Relaxed surfaces of Hf3Pd3Al2 (Cmcm)

Miller indices refer to the conventional cell with roughly a = 4.2 Å, b = 10.1 Å, c = 13.3 Å. A slab's termination, or an adsorbate's site, needn't be the most stable one. Unless it was free, the lattice is the bulk crystal's, which may come from another functional.

A (001) slab (4 Al, 6 Hf and 6 Pd atoms), relaxed in r2SCAN:
16
Lattice="4.2959 0 0 2.1479 5.228 0 0 0 26.666" pbc="T T F"
Pd 4.296 0.601 7.711
Al 2.148 1.918 8.147
Hf 4.296 4.231 8.626
Pd 2.148 3.6 10.025
Hf 4.296 1.237 10.186
Hf 4.296 4.396 11.826
Al 2.148 2.167 12.04
Pd 4.296 1.221 12.868
Pd 2.148 4.007 13.798
Al 4.296 3.061 14.626
Hf 2.148 0.832 14.84
Hf 2.148 3.991 16.48
Pd 4.296 1.628 16.641
Hf 2.148 0.997 18.04
Al 4.296 3.31 18.519
Pd 2.148 4.627 18.955

A (114) slab (20 Al, 30 Hf and 30 Pd atoms), relaxed in r2SCAN:
80
Lattice="5.6521 0 0 0.8781 20.3256 0 0 0 26.4777" pbc="T T F"
Al 2.413 3.862 7.49
Al 4.476 9.009 7.635
Pd 0.595 10.724 7.703
Hf 4.142 6.037 8.063
Pd 1.995 16.266 8.135
Pd 4.84 0.153 8.267
Pd 2.432 1.532 8.309
Hf 1.947 13.402 8.436
Hf 3.102 19.081 8.425
Hf 1.75 8.298 8.545
Al 4.753 12.633 8.461
Hf 5.107 3.035 8.559
Pd 1.092 5.615 8.596
Pd 3.111 10.798 8.818
Hf 4.584 15.387 8.797
Al 5.989 18.112 8.812
Pd 4.6 7.817 9.895
Al 0.842 0.785 10.042
Hf 5.976 10.632 10.339
Hf 2.443 3.213 10.399
Pd 4.162 17.386 10.42
Al 2.682 6.257 10.537
Hf 1.745 15.821 10.647
Pd 6.119 13.402 10.674
Pd 1.909 18.735 10.843
Hf 3.686 0.069 10.872
Hf 5.465 5.202 10.981
Al 3.028 9.52 10.964
Hf 3.239 12.489 11.136
Pd 5.109 2.51 11.257
Pd 1.065 7.975 11.398
Al 4.555 15.163 11.692
Al 5.769 17.943 12.363
Pd 2.973 4.713 12.484
Pd 4.551 10.238 12.81
Hf 0.842 0.17 12.909
Hf 4.248 7.51 12.916
Pd 2.677 14.219 13.032
Al 1.041 3.185 13.105
Hf 2.972 17.355 13.22
Hf 5.945 12.549 13.258
Al 1.346 6.393 13.373
Pd 6.24 15.685 13.446
Hf 3.791 2.068 13.562
Hf 1.545 9.408 13.569
Pd 4.367 19.666 13.668
Pd 5.066 4.865 13.994
Al 3.148 11.96 14.114
Al 4.362 14.741 14.786
Pd 1.322 1.603 15.079
Pd 2.93 7.069 15.221
Hf 5.678 17.415 15.341
Al 5.011 0.059 15.514
Hf 2.574 4.376 15.497
Hf 4.353 9.51 15.606
Pd 1.356 11.168 15.635
Hf 1.52 14.083 15.83
Pd 2.798 16.502 15.804
Al 5.357 3.322 15.941
Hf 5.596 6.365 16.078
Pd 4.756 12.518 16.058
Hf 2.941 19.271 16.139
Al 1.545 8.793 16.435
Pd 3.439 1.761 16.583
Al 2.928 11.791 17.666
Hf 4.333 14.517 17.681
Pd 5.806 19.106 17.659
Hf 0.637 1.28 17.933
Pd 1.295 3.963 17.882
Hf 2.932 6.543 17.918
Hf 1.318 16.502 18.041
Al 4.164 17.271 18.016
Hf 5.816 10.823 18.052
Pd 5.607 8.046 18.168
Pd 3.199 9.425 18.211
Pd 1.27 13.638 18.342
Hf 3.897 3.541 18.415
Al 3.563 0.57 18.842
Pd 2.67 19.179 18.775
Al 5.626 5.716 18.988

A (023) slab (16 Al, 24 Hf and 24 Pd atoms), relaxed in r2SCAN with the first 24 atoms held:
64
Lattice="4.2959 0 0 2.1479 20.1616 0 0 0 28.1798" pbc="T T F"
Pd 2.148 12.818 11.948
Al 2.148 1.651 12.03
Pd 4.296 2.906 12.084
Pd 2.148 9.095 12.367
Pd 4.296 19.374 12.527
Pd 4.296 5.401 12.81
Al 2.148 6.657 12.864
Pd 4.296 15.651 12.947
Al 4.296 13.135 13.164
Hf 2.148 17.826 13.43
Hf 4.296 1.099 14.051
Hf 2.148 3.837 14.11
Hf 4.296 8.538 14.07
Hf 2.148 11.276 14.129
Hf 2.148 14.71 14.749
Al 4.296 19.401 15.016
Pd 4.296 16.885 15.233
Al 4.296 5.718 15.315
Pd 2.148 6.973 15.369
Pd 4.296 13.162 15.652
Pd 4.296 3.279 15.813
Pd 2.148 9.468 16.095
Al 4.296 10.724 16.149
Pd 2.148 19.718 16.232
Hf 2.148 3.823 7.875
Hf 4.296 0.357 8.001
Al 4.296 11.233 8.624
Pd 4.296 5.22 8.694
Hf 2.148 6.851 8.668
Pd 4.296 8.682 8.72
Al 2.148 17.664 8.842
Pd 4.296 19.057 8.828
Pd 2.148 1.553 9.233
Pd 2.148 15.18 9.26
Pd 2.148 12.147 9.392
Al 4.296 2.803 9.643
Al 2.148 9.633 9.776
Hf 4.296 13.778 10.237
Hf 2.148 4.574 10.845
Hf 4.296 17.25 10.796
Hf 2.148 19.986 10.877
Hf 4.296 7.365 10.99
Hf 4.296 10.769 11.574
Al 2.148 15.362 11.699
Al 2.148 17.174 16.481
Hf 2.148 1.606 16.606
Hf 2.148 5.01 17.19
Hf 4.296 7.8 17.335
Hf 2.148 12.55 17.303
Hf 4.296 15.286 17.384
Hf 4.296 18.758 17.943
Al 4.296 2.741 18.404
Al 2.148 9.572 18.536
Pd 4.296 0.227 18.787
Pd 4.296 10.822 18.947
Pd 2.148 17.356 18.92
Al 2.148 14.872 19.338
Pd 4.296 13.479 19.351
Pd 2.148 3.692 19.46
Hf 4.296 5.523 19.512
Pd 2.148 7.155 19.486
Al 2.148 1.141 19.556
Hf 2.148 12.017 20.179
Hf 4.296 8.552 20.305
